Relaxed structures from a DFT study of Ga on Ge's site at the perfect screw dislocation in Ge (Fd-3m)

They can include metastable forms and reference structures, such as a clean host or a free molecule. Learned potentials proposed many of the starting structures, and made any amorphous part.

The defect in the dipole's cell (GaGe575, charge -1), relaxed in r2SCAN:
576
Lattice="21.2816 -19.7002 2.0054 20.7081 19.7002 -2.014 0 0 16.0607" pbc="T T T"
Ge 30.171 10.248 -1.01
Ge 27.835 9.478 -0.771
Ge 13.869 6.904 -0.661
Ge 13.874 9.362 -0.726
Ge 25.534 6.188 -0.564
Ge 16.191 10.207 -0.585
Ge 23.18 10.284 -0.569
Ge 16.189 12.668 -0.551
Ge 25.489 13.59 -0.61
Ge 18.557 6.139 -0.489
Ge 20.873 6.981 -0.479
Ge 20.861 9.442 -0.524
Ge 23.169 12.746 -0.517
Ge 18.504 13.508 -0.474
Ge 18.589 3.681 -0.343
Ge 18.478 15.967 -0.338
Ge 20.784 16.823 -0.316
Ge 20.719 19.278 -0.06
Ge 14.192 -0.474 0.047
Ge 16.449 0.38 -0.035
Ge 40.813 0.405 -0.001
Ge 5.839 0.472 0.081
Ge 30.079 0.552 0.309
Ge 25.753 -3.663 0.41
Ge 14.116 -2.938 0.37
Ge 5.716 2.921 0.369
Ge 36.077 3.621 0.396
Ge 33.76 2.765 0.511
Ge 28.069 -2.809 0.557
Ge 8.048 3.671 0.625
Ge 11.826 -6.297 0.743
Ge 11.837 -3.877 0.664
Ge 8.047 6.151 0.729
Ge 30.463 -6.968 0.869
Ge 31.345 6.961 0.867
Ge 31.356 9.423 0.945
Ge 10.361 9.421 1.008
Ge 9.473 -6.992 1.08
Ge 10.362 6.954 1.088
Ge 32.778 -6.166 1.227
Ge 28.991 6.264 1.198
Ge 12.699 10.194 1.234
Ge 32.776 -3.686 1.33
Ge 29.001 3.84 1.28
Ge 26.678 10.293 1.285
Ge 26.674 12.759 1.347
Ge 7.065 -2.776 1.435
Ge 12.755 2.799 1.403
Ge 15.053 6.108 1.397
Ge 17.365 9.402 1.44
Ge 24.352 9.469 1.422
Ge 15.014 13.485 1.444
Ge 15.073 3.646 1.549
Ge 22.046 6.167 1.537
Ge 17.374 6.942 1.491
Ge 24.364 7.008 1.451
Ge 19.682 10.243 1.483
Ge 19.67 12.702 1.528
Ge 21.984 13.546 1.516
Ge 4.75 -3.642 1.559
Ge 35.109 -2.935 1.585
Ge 26.711 2.925 1.584
Ge 10.755 -0.568 1.67
Ge 19.759 2.858 1.704
Ge 22.063 3.707 1.68
Ge 21.95 16.004 1.661
Ge 34.984 -0.485 1.871
Ge 26.638 0.461 1.915
Ge 17.542 -0.454 2.035
Ge 24.381 -0.395 1.995
Ge 2.293 0.44 1.984
Ge 12.972 0.37 1.961
Ge 19.842 0.403 1.982
Ge 37.303 0.375 1.981
Ge 6.975 -0.341 2.111
Ge 20.04 -16.839 2.269
Ge 22.346 -15.984 2.292
Ge 22.238 -3.698 2.302
Ge 17.595 -2.911 2.276
Ge 24.543 -2.842 2.347
Ge 22.321 -13.525 2.429
Ge 19.955 -7.001 2.437
Ge 22.269 -6.156 2.448
Ge 15.287 -3.757 2.38
Ge 37.26 2.825 2.351
Ge 4.546 3.741 2.383
Ge 17.653 -12.767 2.471
Ge 24.636 -12.684 2.507
Ge 17.647 -10.305 2.524
Ge 24.635 -10.224 2.542
Ge 19.965 -9.461 2.481
Ge 15.299 -6.215 2.519
Ge 15.333 -13.61 2.56
Ge 26.957 -6.92 2.62
Ge 10.626 -2.893 2.61
Ge 12.982 -9.502 2.73
Ge 26.952 -9.379 2.684
Ge 12.987 -7.051 2.737
Ge 29.31 -3.649 2.692
Ge 32.543 3.633 2.651
Ge 29.295 -6.123 2.814
Ge 9.201 3.007 2.759
Ge 32.54 6.103 2.795
Ge 30.099 0.589 2.941
Ge 9.104 0.597 3.043
Ge 30.174 10.259 3.012
Ge 33.983 -7.052 3.233
Ge 8.3 -6.132 3.159
Ge 30.19 3.002 3.215
Ge 11.551 6.115 3.168
Ge 8.316 -3.657 3.279
Ge 11.553 3.644 3.312
Ge 27.85 7.009 3.276
Ge 13.866 9.4 3.297
Ge 27.844 9.472 3.268
Ge 31.622 -2.889 3.36
Ge 13.874 6.934 3.362
Ge 16.192 10.215 3.431
Ge 23.175 10.276 3.444
Ge 25.484 13.579 3.394
Ge 18.549 6.131 3.524
Ge 25.525 6.198 3.46
Ge 20.866 6.975 3.532
Ge 20.856 9.435 3.488
Ge 16.182 12.674 3.464
Ge 23.166 12.737 3.495
Ge 18.497 13.517 3.543
Ge 36.282 -3.757 3.588
Ge 3.546 -2.837 3.628
Ge 16.263 2.818 3.617
Ge 25.544 3.74 3.589
Ge 38.59 -2.911 3.692
Ge 23.238 2.894 3.709
Ge 18.575 3.67 3.67
Ge 18.471 15.977 3.682
Ge 20.777 16.827 3.705
Ge 38.536 -0.453 3.932
Ge 27.968 -0.339 3.873
Ge 3.38 -0.393 3.981
Ge 21.006 -0.42 4.021
Ge 16.31 0.371 3.987
Ge 23.289 0.439 3.99
Ge 33.967 0.373 4.008
Ge 40.837 0.402 3.985
Ge 20.695 19.281 3.985
Ge 13.991 -0.491 4.096
Ge 5.638 0.459 4.063
Ge 23.523 -16.807 4.271
Ge 18.865 -16.028 4.315
Ge 18.765 -3.732 4.301
Ge 21.071 -2.876 4.278
Ge 31.754 -0.568 4.308
Ge 21.149 -12.72 4.448
Ge 18.789 -6.19 4.438
Ge 25.745 -3.639 4.423
Ge 14.112 -2.94 4.385
Ge 5.713 2.922 4.387
Ge 36.066 3.643 4.423
Ge 18.832 -13.567 4.457
Ge 25.809 -13.502 4.517
Ge 21.141 -10.259 4.491
Ge 16.477 -9.492 4.548
Ge 23.46 -9.416 4.534
Ge 16.475 -7.032 4.514
Ge 23.454 -6.954 4.482
Ge 28.061 -2.775 4.542
Ge 14.161 -12.793 4.618
Ge 25.774 -6.107 4.58
Ge 11.78 -3.691 4.64
Ge 33.745 2.802 4.565
Ge 28.13 -12.686 4.692
Ge 14.162 -10.336 4.687
Ge 28.131 -10.229 4.707
Ge 11.78 -6.171 4.744
Ge 7.993 3.86 4.682
Ge 8.002 6.28 4.76
Ge 30.467 -6.984 4.891
Ge 31.355 6.943 4.877
Ge 30.46 -9.445 4.963
Ge 10.366 9.43 5.025
Ge 31.354 9.411 4.956
Ge 9.466 -6.973 5.106
Ge 10.357 6.969 5.097
Ge 32.823 -6.297 5.227
Ge 29.039 6.143 5.24
Ge 32.831 -3.877 5.305
Ge 29.046 3.662 5.347
Ge 12.695 10.213 5.281
Ge 26.662 10.311 5.296
Ge 7.075 -2.817 5.416
Ge 12.763 2.76 5.449
Ge 15.052 6.091 5.409
Ge 24.346 9.469 5.438
Ge 26.658 12.767 5.363
Ge 17.372 6.937 5.507
Ge 24.353 7.009 5.474
Ge 17.365 9.4 5.454
Ge 19.684 10.242 5.496
Ge 19.674 12.703 5.538
Ge 15.016 13.486 5.469
Ge 21.991 13.55 5.528
Ge 4.755 -3.661 5.561
Ge 35.111 -2.939 5.598
Ge 26.71 2.922 5.608
Ge 15.078 3.623 5.567
Ge 22.037 6.171 5.551
Ge 9.073 0.55 5.685
Ge 19.756 2.86 5.713
Ge 22.063 3.713 5.691
Ge 21.961 16.01 5.671
Ge 35.186 -0.475 5.922
Ge 26.83 0.473 5.899
Ge 17.538 -0.456 6
Ge 6.857 -0.389 5.976
Ge 24.512 -0.386 6.005
Ge 19.82 0.404 5.97
Ge 37.444 0.376 6.003
Ge 12.854 0.325 6.125
Ge 2.288 0.438 6.052
Ge 20.051 -16.843 6.28
Ge 22.355 -15.993 6.303
Ge 22.249 -3.687 6.322
Ge 17.587 -2.911 6.282
Ge 22.328 -13.533 6.442
Ge 15.283 -3.762 6.398
Ge 24.56 -2.834 6.374
Ge 37.281 2.821 6.354
Ge 4.542 3.741 6.397
Ge 17.656 -12.757 6.49
Ge 24.642 -12.69 6.522
Ge 17.65 -10.296 6.541
Ge 19.968 -9.454 6.499
Ge 19.961 -6.994 6.456
Ge 15.299 -6.22 6.526
Ge 22.277 -6.148 6.465
Ge 15.337 -13.596 6.591
Ge 24.634 -10.231 6.556
Ge 26.952 -6.949 6.627
Ge 9.202 2.874 6.627
Ge 12.977 -9.501 6.715
Ge 26.96 -9.415 6.691
Ge 12.978 -7.04 6.701
Ge 29.271 -3.659 6.679
Ge 32.506 3.631 6.705
Ge 29.275 -6.13 6.821
Ge 10.627 -3.022 6.773
Ge 32.521 6.108 6.827
Ge 31.722 -0.615 6.94
Ge 30.173 10.247 7.024
Ge 10.726 -0.613 7.058
Ge 8.279 -6.129 7.184
Ge 31.625 -3.024 7.228
Ge 11.53 6.109 7.175
Ge 33.976 -7.03 7.301
Ge 8.276 -3.659 7.327
Ge 11.513 3.635 7.296
Ge 27.841 7.024 7.252
Ge 13.874 9.362 7.304
Ge 27.838 9.475 7.254
Ge 30.195 2.867 7.373
Ge 13.869 6.904 7.369
Ge 16.191 10.207 7.446
Ge 25.488 13.592 7.419
Ge 18.556 6.139 7.541
Ge 25.526 6.193 7.471
Ge 20.86 9.443 7.506
Ge 23.178 10.285 7.463
Ge 16.188 12.668 7.48
Ge 23.168 12.747 7.513
Ge 36.278 -3.756 7.603
Ge 3.566 -2.838 7.633
Ge 16.281 2.826 7.641
Ge 25.545 3.736 7.621
Ge 20.872 6.983 7.552
Ge 18.503 13.509 7.557
Ge 38.583 -2.909 7.718
Ge 23.234 2.895 7.718
Ge 18.585 3.681 7.686
Ge 18.477 15.968 7.692
Ge 20.783 16.823 7.715
Ge 33.851 0.324 7.874
Ge 38.53 -0.455 8.001
Ge 3.52 -0.39 8.003
Ge 20.984 -0.419 8.011
Ge 27.852 -0.383 8.032
Ge 16.449 0.38 7.996
Ge 23.285 0.438 7.96
Ge 40.812 0.405 8.03
Ge 20.718 19.279 7.971
Ge 14.191 -0.475 8.076
Ge 5.839 0.472 8.111
Ge 23.517 -16.804 8.298
Ge 18.875 -16.021 8.322
Ge 18.758 -3.726 8.313
Ge 21.064 -2.874 8.29
Ge 30.074 0.542 8.317
Ge 25.753 -3.661 8.442
Ge 14.115 -2.939 8.401
Ge 5.716 2.921 8.4
Ge 36.076 3.624 8.42
Ge 18.84 -13.564 8.468
Ge 25.811 -13.5 8.542
Ge 21.154 -12.72 8.458
Ge 21.144 -10.261 8.504
Ge 23.461 -9.419 8.547
Ge 16.466 -7.031 8.532
Ge 23.453 -6.96 8.498
Ge 18.781 -6.186 8.452
Ge 33.765 2.759 8.548
Ge 14.145 -12.779 8.64
Ge 16.471 -9.492 8.565
Ge 25.773 -6.123 8.593
Ge 28.07 -2.812 8.588
Ge 14.144 -10.31 8.702
Ge 11.836 -3.878 8.694
Ge 8.049 3.671 8.656
Ge 28.124 -12.664 8.759
Ge 28.127 -10.21 8.754
Ge 11.826 -6.298 8.773
Ge 8.047 6.151 8.76
Ge 30.463 -6.968 8.901
Ge 31.349 6.964 8.909
Ge 30.464 -9.436 8.98
Ge 10.361 9.421 9.039
Ge 31.358 9.426 8.98
Ge 9.473 -6.991 9.11
Ge 10.362 6.954 9.119
Ge 28.996 6.269 9.248
Ge 32.778 -6.166 9.259
Ge 29.015 3.846 9.332
Ge 12.699 10.194 9.265
Ge 26.679 10.292 9.313
Ge 32.775 -3.687 9.363
Ge 12.755 2.799 9.433
Ge 15.053 6.108 9.427
Ge 26.674 12.759 9.372
Ge 7.065 -2.775 9.465
Ge 17.374 6.943 9.521
Ge 24.364 7.008 9.493
Ge 17.365 9.402 9.47
Ge 24.353 9.469 9.452
Ge 19.682 10.244 9.514
Ge 15.014 13.485 9.475
Ge 21.984 13.546 9.546
Ge 4.749 -3.64 9.588
Ge 35.108 -2.935 9.617
Ge 26.721 2.93 9.634
Ge 15.073 3.646 9.579
Ge 22.046 6.168 9.567
Ge 19.67 12.702 9.558
Ge 10.755 -0.568 9.7
Ge 19.759 2.858 9.729
Ge 22.063 3.708 9.708
Ge 21.95 16.004 9.691
Ge 34.982 -0.487 9.908
Ge 24.384 -0.392 10.029
Ge 2.292 0.441 10.014
Ge 12.972 0.37 9.991
Ge 19.843 0.404 10.013
Ge 37.301 0.376 10.012
Ge 26.642 0.464 9.951
Ge 17.543 -0.453 10.065
Ge 6.975 -0.34 10.142
Ge 20.04 -16.839 10.3
Ge 22.346 -15.984 10.323
Ge 22.239 -3.696 10.333
Ge 17.595 -2.911 10.306
Ge 15.288 -3.756 10.41
Ge 24.544 -2.839 10.38
Ge 37.253 2.825 10.382
Ge 4.545 3.742 10.414
Ge 22.321 -13.525 10.46
Ge 17.655 -12.766 10.502
Ge 24.636 -12.684 10.537
Ge 19.965 -9.46 10.511
Ge 19.956 -7 10.467
Ge 22.27 -6.155 10.478
Ge 15.335 -13.608 10.595
Ge 17.648 -10.304 10.555
Ge 24.635 -10.223 10.572
Ge 15.3 -6.214 10.55
Ge 10.626 -2.893 10.64
Ge 26.951 -9.378 10.714
Ge 26.956 -6.92 10.65
Ge 29.309 -3.648 10.727
Ge 32.544 3.629 10.672
Ge 12.983 -9.5 10.763
Ge 12.988 -7.049 10.768
Ge 29.294 -6.122 10.844
Ge 9.202 3.007 10.79
Ge 32.543 6.103 10.836
Ge 30.107 0.621 10.95
Ge 30.175 10.263 11.046
Ge 9.104 0.597 11.074
Ge 8.3 -6.131 11.189
Ge 11.551 6.115 11.198
Ge 33.983 -7.053 11.264
Ge 8.316 -3.656 11.309
Ge 30.216 3.025 11.268
Ge 11.554 3.644 11.342
Ge 27.858 7.022 11.329
Ge 13.866 9.399 11.327
Ge 27.843 9.477 11.295
Ge 31.621 -2.886 11.391
Ge 13.875 6.933 11.392
Ge 25.485 13.578 11.423
Ge 25.535 6.193 11.494
Ge 20.858 9.435 11.518
Ge 16.192 10.215 11.462
Ge 23.176 10.276 11.475
Ge 16.182 12.674 11.495
Ge 23.167 12.736 11.524
Ge 36.282 -3.757 11.62
Ge 16.265 2.819 11.646
Ge 25.542 3.733 11.644
Ge 18.55 6.131 11.553
Ge 20.867 6.975 11.563
Ge 18.498 13.517 11.574
Ge 38.59 -2.911 11.723
Ge 3.546 -2.837 11.658
Ge 23.237 2.896 11.734
Ge 18.577 3.671 11.698
Ge 18.471 15.977 11.712
Ge 20.777 16.827 11.735
Ge 27.981 -0.321 11.907
Ge 38.535 -0.452 11.963
Ge 3.38 -0.392 12.011
Ge 16.311 0.372 12.017
Ge 23.292 0.441 12.025
Ge 33.963 0.378 12.042
Ge 40.836 0.403 12.016
Ge 20.695 19.281 12.015
Ge 13.992 -0.49 12.126
Ge 21.009 -0.42 12.051
Ge 5.638 0.459 12.093
Ge 23.522 -16.806 12.302
Ge 18.86 -16.028 12.344
Ge 18.766 -3.731 12.331
Ge 21.071 -2.876 12.308
Ge 31.745 -0.561 12.329
Ge 14.114 -2.939 12.415
Ge 5.714 2.923 12.417
Ge 18.832 -13.568 12.488
Ge 25.808 -13.501 12.548
Ge 21.148 -12.721 12.478
Ge 21.141 -10.259 12.521
Ge 16.476 -7.03 12.545
Ge 23.454 -6.953 12.512
Ge 18.79 -6.19 12.468
Ge 25.747 -3.636 12.455
Ge 36.059 3.641 12.455
Ge 16.478 -9.49 12.579
Ge 23.46 -9.416 12.564
Ge 25.774 -6.104 12.61
Ge 28.061 -2.763 12.572
Ge 33.736 2.808 12.602
Ge 14.161 -12.79 12.651
Ge 28.13 -12.686 12.722
Ge 14.164 -10.334 12.719
Ge 28.131 -10.228 12.737
Ge 11.781 -3.689 12.67
Ge 7.993 3.86 12.712
Ge 11.781 -6.168 12.775
Ge 8.003 6.28 12.791
Ge 30.467 -6.983 12.922
Ge 31.34 6.958 12.905
Ge 30.459 -9.444 12.994
Ge 31.364 9.418 12.986
Ge 9.467 -6.971 13.136
Ge 10.358 6.969 13.128
Ge 10.366 9.43 13.055
Ge 32.823 -6.296 13.257
Ge 32.831 -3.876 13.334
Ge 29.045 6.118 13.267
Ge 12.695 10.213 13.311
Ge 26.663 10.312 13.327
Ge 7.075 -2.817 13.446
Ga 29.049 3.66 13.372
Ge 15.053 6.091 13.44
Ge 26.658 12.768 13.393
Ge 12.765 2.76 13.48
Ge 17.373 6.936 13.537
Ge 24.356 7.007 13.503
Ge 17.366 9.399 13.484
Ge 24.348 9.467 13.468
Ge 19.686 10.241 13.526
Ge 15.017 13.486 13.5
Ge 4.756 -3.662 13.59
Ge 35.11 -2.937 13.629
Ge 15.082 3.623 13.598
Ge 22.04 6.171 13.581
Ge 19.675 12.703 13.568
Ge 21.992 13.549 13.558
Ge 9.073 0.55 13.716
Ge 19.757 2.86 13.742
Ge 26.736 2.934 13.65
Ge 22.063 3.712 13.719
Ge 21.962 16.01 13.701
Ge 26.823 0.49 13.933
Ge 17.539 -0.455 14.03
Ge 35.183 -0.474 13.952
Ge 6.857 -0.389 14.006
Ge 24.517 -0.395 14.037
Ge 19.822 0.404 14
Ge 37.442 0.376 14.034
Ge 2.288 0.437 14.082
Ge 12.855 0.325 14.155
Ge 20.047 -16.843 14.309
Ge 22.353 -15.993 14.333
Ge 17.589 -2.909 14.312
Ge 15.285 -3.759 14.429
Ge 22.246 -3.693 14.352
Ge 24.555 -2.839 14.406
Ge 37.277 2.822 14.384
Ge 4.541 3.741 14.427
Ge 22.327 -13.533 14.473
Ge 17.654 -12.758 14.521
Ge 19.967 -9.455 14.53
Ge 19.959 -6.997 14.486
Ge 22.274 -6.151 14.496
Ge 15.336 -13.598 14.622
Ge 24.642 -12.69 14.552
Ge 17.649 -10.298 14.572
Ge 24.634 -10.231 14.586
Ge 15.303 -6.216 14.557
Ge 12.981 -9.492 14.745
Ge 26.959 -9.415 14.721
Ge 12.983 -7.034 14.731
Ge 26.951 -6.949 14.657
Ge 29.269 -3.656 14.707
Ge 9.203 2.874 14.657
Ge 32.477 3.624 14.744
Ge 10.628 -3.022 14.804
Ge 32.512 6.103 14.845
Ge 29.274 -6.127 14.851
Ge 31.714 -0.614 14.976
Ge 10.726 -0.612 15.089
Ge 8.279 -6.129 15.215
Ge 11.531 6.109 15.206
Ge 33.977 -7.03 15.33
Ge 31.624 -3.024 15.256
Ge 11.513 3.635 15.326
Ge 27.845 7.032 15.257
Ge 8.277 -3.659 15.358
Ge 30.161 2.832 15.387
Ge 36.278 -3.757 15.632
Ge 25.529 3.726 15.63
Ge 38.583 -2.909 15.749
Ge 3.567 -2.84 15.664
Ge 16.283 2.827 15.673
Ge 23.225 2.895 15.752
Ge 33.847 0.327 15.902
Ge 38.531 -0.455 16.03
Ge 3.521 -0.392 16.033
Ge 20.984 -0.421 16.04
Ge 23.284 0.436 15.987
Ge 27.859 -0.38 16.059
Ge 23.516 -16.805 16.328
Ge 18.757 -3.727 16.343
Ge 21.063 -2.875 16.319
Ge 18.873 -16.022 16.353
Ge 18.839 -13.564 16.499
Ge 21.153 -12.72 16.489
Ge 21.143 -10.262 16.534
Ge 23.452 -6.961 16.528
Ge 18.78 -6.187 16.482
Ge 25.811 -13.5 16.572
Ge 16.47 -9.492 16.596
Ge 23.46 -9.42 16.578
Ge 16.466 -7.032 16.562
Ge 25.772 -6.124 16.623
Ge 14.137 -12.783 16.669
Ge 14.144 -10.312 16.731
Ge 28.124 -12.664 16.789
Ge 28.127 -10.21 16.784
Ge 30.464 -9.436 17.01
